Relaxed surfaces of NC3Hf2Ta2 (P4/mmm)

Miller indices refer to the conventional cell with roughly a = 4.5 Å, c = 4.5 Å. A slab's termination, or an adsorbate's site, needn't be the most stable one. Unless it was free, the lattice is the bulk crystal's, which may come from another functional.

A (001) slab (6 C, 4 Hf, 2 N and 4 Ta atoms), relaxed in RPBE with the first 8 atoms held:
16
Lattice="4.5526 0 0 0 4.5526 0 0 0 21.8466" pbc="T T F"
C 2.276 2.276 6.158
N 0 0 6.299
Hf 2.276 0 6.342
Hf 0 2.276 6.342
Ta 0 0 8.532
C 2.276 0 8.532
C 0 2.276 8.532
Ta 2.276 2.276 8.532
Hf 2.276 0 10.759
Hf 0 2.276 10.759
N 0 0 10.86
C 2.276 2.276 10.856
Ta 0 0 12.932
Ta 2.276 2.276 12.939
C 2.276 0 13.154
C 0 2.276 13.154

A (001) slab with H added as an adsorbate (12 C, 1 H, 8 Hf, 4 N and 8 Ta atoms), relaxed in RPBE with the first 16 atoms held:
33
Lattice="4.5526 4.5526 0 -4.5526 4.5526 0 0 0 21.8466" pbc="T T F"
C -2.276 2.276 6.158
C 2.276 2.276 6.158
N 0 0 6.299
Hf 0 2.276 6.342
Hf -2.276 4.553 6.342
N 0 4.553 6.299
Hf 2.276 4.553 6.342
Hf 0 6.829 6.342
Ta 0 0 8.532
Ta -2.276 2.276 8.532
C 0 2.276 8.532
Ta 2.276 2.276 8.532
C -2.276 4.553 8.532
Ta 0 4.553 8.532
C 2.276 4.553 8.532
C 0 6.829 8.532
N 0 0 10.787
Hf 0 2.243 10.771
Hf -2.31 4.553 10.771
Hf 2.31 4.553 10.771
Hf 0 6.863 10.771
C -2.276 2.276 10.873
C 2.276 2.276 10.873
N 0 4.553 10.872
Ta 0 4.553 12.923
Ta -2.276 2.276 12.967
Ta 2.276 2.276 12.967
C 0 2.288 13.149
C -2.264 4.553 13.149
C 2.264 4.553 13.149
C 0 6.817 13.149
Ta 0 0 13.22
H 0 0 15.008

A (001) slab with H added as an adsorbate (12 C, 1 H, 8 Hf, 4 N and 8 Ta atoms), relaxed in RPBE with the first 16 atoms held:
33
Lattice="4.5526 4.5526 0 -4.5526 4.5526 0 0 0 21.8466" pbc="T T F"
C 0 2.276 6.177
C -2.276 4.553 6.177
C 2.276 4.553 6.177
C 0 6.829 6.177
Ta 0 0 6.413
Ta -2.276 2.276 6.406
Ta 2.276 2.276 6.406
Ta 0 4.553 6.413
N 0 0 8.532
C -2.276 2.276 8.532
Hf 0 2.276 8.532
C 2.276 2.276 8.532
Hf -2.276 4.553 8.532
N 0 4.553 8.532
Hf 2.276 4.553 8.532
Hf 0 6.829 8.532
Ta 0 0.037 10.748
Ta 0 4.516 10.747
Ta -2.228 2.276 10.769
C 0 2.276 10.848
Ta 2.228 2.276 10.769
C -2.276 4.553 10.839
C 2.276 4.553 10.839
C 0 6.83 10.821
Hf -2.276 4.553 13.004
N 0 4.559 13.007
Hf 2.276 4.553 13.004
Hf 0 6.829 12.968
N 0 9.099 13.005
C -2.258 6.829 13.088
C 2.258 6.829 13.088
Hf 0 2.276 13.23
H 0 2.267 15.148

A (001) slab with N added as an adsorbate (12 C, 8 Hf, 5 N and 8 Ta atoms), relaxed in RPBE with the first 16 atoms held:
33
Lattice="4.5526 4.5526 0 -4.5526 4.5526 0 0 0 21.8466" pbc="T T F"
C -2.276 2.276 6.158
C 2.276 2.276 6.158
N 0 0 6.299
Hf 0 2.276 6.342
Hf -2.276 4.553 6.342
N 0 4.553 6.299
Hf 2.276 4.553 6.342
Hf 0 6.829 6.342
Ta 0 0 8.532
Ta -2.276 2.276 8.532
C 0 2.276 8.532
Ta 2.276 2.276 8.532
C -2.276 4.553 8.532
Ta 0 4.553 8.532
C 2.276 4.553 8.532
C 0 6.829 8.532
Hf 0.016 2.261 10.75
C -2.271 2.276 10.831
N 0.006 4.545 10.839
Hf 2.29 4.544 10.768
Hf -2.287 4.563 10.772
C -2.268 6.836 10.848
Hf -0.002 6.832 10.756
N -0.005 9.096 10.857
Ta -0.024 4.596 12.92
Ta 2.228 6.853 12.922
Ta -2.227 6.832 13.013
Ta -0.008 9.058 13.017
C -2.21 4.498 13.052
C 2.296 4.556 13.18
C -0.01 6.843 13.164
C -0.074 2.382 13.448
N 0.67 1.579 14.247

A (001) slab with N added as an adsorbate (12 C, 8 Hf, 5 N and 8 Ta atoms), relaxed in RPBE with the first 16 atoms held:
33
Lattice="4.5526 4.5526 0 -4.5526 4.5526 0 0 0 21.8466" pbc="T T F"
C 0 2.276 6.177
C -2.276 4.553 6.177
C 2.276 4.553 6.177
C 0 6.829 6.177
Ta 0 0 6.413
Ta -2.276 2.276 6.406
Ta 2.276 2.276 6.406
Ta 0 4.553 6.413
N 0 0 8.532
C -2.276 2.276 8.532
Hf 0 2.276 8.532
C 2.276 2.276 8.532
Hf -2.276 4.553 8.532
N 0 4.553 8.532
Hf 2.276 4.553 8.532
Hf 0 6.829 8.532
Ta -0.001 0.001 10.737
Ta -2.276 2.276 10.709
Ta -0.001 4.552 10.737
C -0.012 2.276 10.847
C -2.277 4.54 10.846
C 2.275 4.566 10.846
C 0.014 6.829 10.846
Ta 2.276 2.276 10.866
C -2.274 6.829 12.888
Hf -0.019 2.276 13.04
Hf -2.275 4.531 13.039
N -4.551 4.551 13.034
N 0.002 4.555 13.034
Hf 2.277 4.574 13.039
Hf 0.024 6.829 13.038
C -2.274 2.276 13.139
N 2.267 2.276 14.248
